Relaxed surfaces of Sn5In3Li3 (R3m)

Miller indices refer to the conventional cell with roughly a = 4.7 Å, c = 46.1 Å. A slab's termination, or an adsorbate's site, needn't be the most stable one. Unless it was free, the lattice is the bulk crystal's, which may come from another functional.

A (0001) slab (3 In, 3 Li and 5 Sn atoms), relaxed in r2SCAN+rVV10 with the first 5 atoms held:
11
Lattice="4.7086 0 0 -2.3543 4.0777 0 0 0 26.8745" pbc="T T F"
Sn 0 2.718 11.102
In 2.354 1.359 12.068
Li 0 2.718 14.056
Sn 2.354 1.359 14.948
In 0 0 15.957
Sn 0 0 6.935
Sn 0 2.718 8.163
Li 0 0 9.863
Li 2.354 1.359 17.8
Sn 0 0 18.958
In 0 2.718 19.666

A (0001) slab (3 In, 3 Li and 5 Sn atoms), relaxed in r2SCAN+rVV10 with the first 6 atoms held:
11
Lattice="4.7086 0 0 -2.3543 4.0777 0 0 0 27.7986" pbc="T T F"
Li 0 2.718 11.121
Sn 2.354 1.359 12.013
In 0 0 13.021
Li 2.354 1.359 14.946
Sn 0 0 15.916
In 0 2.718 16.769
Li 0 0 7.255
Sn 0 2.718 8.083
In 2.354 1.359 9.121
Sn 0 2.718 19.67
Sn 2.354 1.359 20.509

A (10-17) slab (9 In, 9 Li and 15 Sn atoms), relaxed in r2SCAN+rVV10 with the first 13 atoms held:
33
Lattice="4.7086 0 0 -2.3543 18.0764 0 0 0 24.4747" pbc="T T F"
In 0 1.836 10.37
Sn 2.354 14.317 10.637
Li 2.354 8.925 10.778
Sn 0 15.903 11.254
Sn 0 10.466 11.423
Li 0 4.957 11.635
In 2.354 11.907 12.129
Sn 2.354 6.431 12.322
Li 2.354 0.883 12.559
In 0 8.005 12.946
Sn 0 2.446 13.19
In 2.354 3.983 13.838
Sn 0 16.464 14.104
Li 0 6.622 7.253
Sn 2.354 8.175 7.729
Sn 2.354 13.865 7.796
Sn 0 12.268 8.223
Li 2.354 2.746 8.3
In 0 9.438 8.691
Sn 0 4.236 8.769
Li 2.354 16.73 8.778
In 2.354 5.823 9.484
Sn 2.354 0.211 9.655
Li 0 10.839 14.226
Sn 2.354 18.04 14.848
Sn 2.354 12.41 15.086
In 0 13.889 15.11
Li 2.354 6.707 15.21
Sn 0 8.353 15.928
In 2.354 9.839 16.22
Li 0 2.35 16.426
Sn 2.354 4.057 16.772
In 0 5.61 16.788

A (1 0 -1 10) slab (12 In, 12 Li and 20 Sn atoms), relaxed in r2SCAN+rVV10 with the first 19 atoms held:
44
Lattice="4.7086 0 0 0 20.5178 0 0 0 25.8709" pbc="T T F"
Sn 0 8.638 10.652
Sn 2.354 18.827 10.714
In 2.354 10.294 11.002
Sn 0 20.494 11.053
Li 0 3.209 11.824
Li 2.354 13.536 11.763
Sn 0 15.163 12.139
Sn 2.354 4.856 12.181
In 0 6.48 12.56
In 2.354 16.703 12.592
Li 0 9.77 13.279
Sn 2.354 11.339 13.707
Sn 0 1.01 13.768
Sn 2.354 2.678 14.108
In 0 12.995 14.056
Li 0 16.238 14.818
Li 2.354 5.91 14.878
Sn 0 7.558 15.236
Sn 2.354 17.865 15.193
Li 0 4.067 7.139
Sn 2.354 5.728 7.356
Sn 2.354 17.915 7.982
Li 2.354 0.343 8.44
In 0 6.95 8.351
Li 0 10.743 8.58
Sn 0 16.401 8.646
Sn 2.354 12.283 8.873
Sn 0 1.998 9.041
In 2.354 3.681 9.503
In 0 13.711 9.609
Li 2.354 6.969 10.177
In 2.354 9.197 15.697
In 0 19.5 15.812
Li 2.354 12.205 16.479
Sn 2.354 3.824 16.785
In 2.354 15.514 16.801
Sn 0 13.956 16.878
Sn 0 5.455 17.282
In 2.354 1.274 18
Li 2.354 18.734 17.996
In 0 11.394 18.183
Li 0 8.086 18.446
Sn 2.354 9.87 18.539
Sn 0 20.294 18.603

A (1 0 -1 16) slab (15 In, 15 Li and 25 Sn atoms), relaxed in r2SCAN+rVV10 with the first 11 atoms held:
55
Lattice="4.7086 0 0 0 26.6307 0 0 0 23.8858" pbc="T T F"
Sn 2.354 4.99 11.936
In 0 6.658 11.931
Li 0 10.025 11.877
Sn 2.354 11.65 11.933
In 0 13.342 11.894
Li 0 16.673 11.891
Sn 2.354 18.343 11.883
Li 0 3.305 11.965
In 0 19.945 11.971
Sn 2.354 24.912 12.009
Sn 0 26.613 11.957
Li 0 23.027 6.703
Sn 2.354 4.848 6.929
Sn 2.354 11.447 6.867
Li 0 9.784 6.996
Sn 2.354 24.724 7.007
Li 0 3.238 7.072
Sn 0 20.249 7.183
In 0 6.3 7.595
In 0 12.852 7.615
In 0 26.131 7.712
Sn 2.354 18.9 8.037
In 2.354 3.403 9.488
Li 2.354 6.618 9.495
Sn 0 8.354 9.541
In 2.354 10.081 9.471
Li 2.354 13.236 9.474
Sn 0 14.991 9.487
Sn 0 1.687 9.557
In 2.354 16.565 9.578
Sn 2.354 23.359 9.612
Li 2.354 26.543 9.574
Sn 0 21.677 9.714
Sn 0 21.798 14.188
Sn 0 1.689 14.335
Sn 0 8.319 14.275
In 2.354 10.026 14.324
Sn 0 14.997 14.298
Li 2.354 20.05 14.272
Sn 2.354 3.409 14.377
Li 2.354 13.246 14.356
In 2.354 16.725 14.381
Li 2.354 6.522 14.488
In 2.354 23.47 14.497
In 0 19.711 16.143
In 0 26.146 16.15
In 0 12.798 16.178
Sn 0 6.524 16.514
Li 0 16.64 16.709
Li 0 23.135 16.79
Sn 2.354 11.397 16.9
Sn 2.354 18.267 16.866
Sn 2.354 4.826 16.973
Li 0 9.531 17.062
Sn 2.354 24.827 17.061

A (11-20) slab (15 In, 15 Li and 25 Sn atoms), relaxed in r2SCAN+rVV10:
55
Lattice="8.1554 0 0 2.7185 15.3697 0 0 0 23.7571" pbc="T T F"
Sn 5.35 10.644 6.8
Sn 8.193 2.747 6.881
Sn 2.685 6.739 6.873
Sn 8 14.616 6.888
Li 5.433 2.078 7.005
Li 8.161 5.725 7.034
Li 2.686 9.654 7.056
In 2.473 4.023 7.634
In 5.205 7.898 7.577
Sn 7.908 0.042 7.722
In 7.744 11.898 7.685
In 6.982 3.688 9.43
In 1.452 7.679 9.407
Li 6.838 9.582 9.44
In 4.215 11.308 9.407
Li 1.451 1.786 9.474
Sn 4.212 2.839 9.545
Li 4.062 5.839 9.486
Sn 6.896 6.595 9.491
Sn 9.571 10.614 9.461
Sn 6.915 15.298 9.522
Sn 4.224 14.172 9.587
Li 5.538 1.84 11.879
Sn 8.269 2.804 11.879
In 2.801 3.884 11.879
Li 8.212 5.77 11.879
Sn 2.747 6.778 11.879
In 5.516 7.627 11.879
Li 2.709 9.735 11.879
Sn 5.481 10.524 11.879
In 8.195 11.41 11.879
Sn 8.224 14.263 11.879
Sn 2.798 15.272 11.879
Sn 4.212 2.839 14.212
Sn 4.224 14.172 14.17
Sn 6.915 15.298 14.235
Li 1.451 1.786 14.283
In 6.982 3.688 14.327
Li 4.062 5.839 14.271
Sn 6.896 6.595 14.267
In 1.452 7.679 14.35
Li 6.838 9.582 14.317
Sn 9.571 10.614 14.296
In 4.215 11.308 14.35
Sn 7.908 0.042 16.035
In 2.473 4.023 16.123
In 7.744 11.898 16.072
In 5.205 7.898 16.18
Li 8.161 5.725 16.724
Li 2.686 9.654 16.701
Li 5.433 2.078 16.752
Sn 8.193 2.747 16.876
Sn 2.685 6.739 16.884
Sn 8 14.616 16.869
Sn 5.35 10.644 16.957
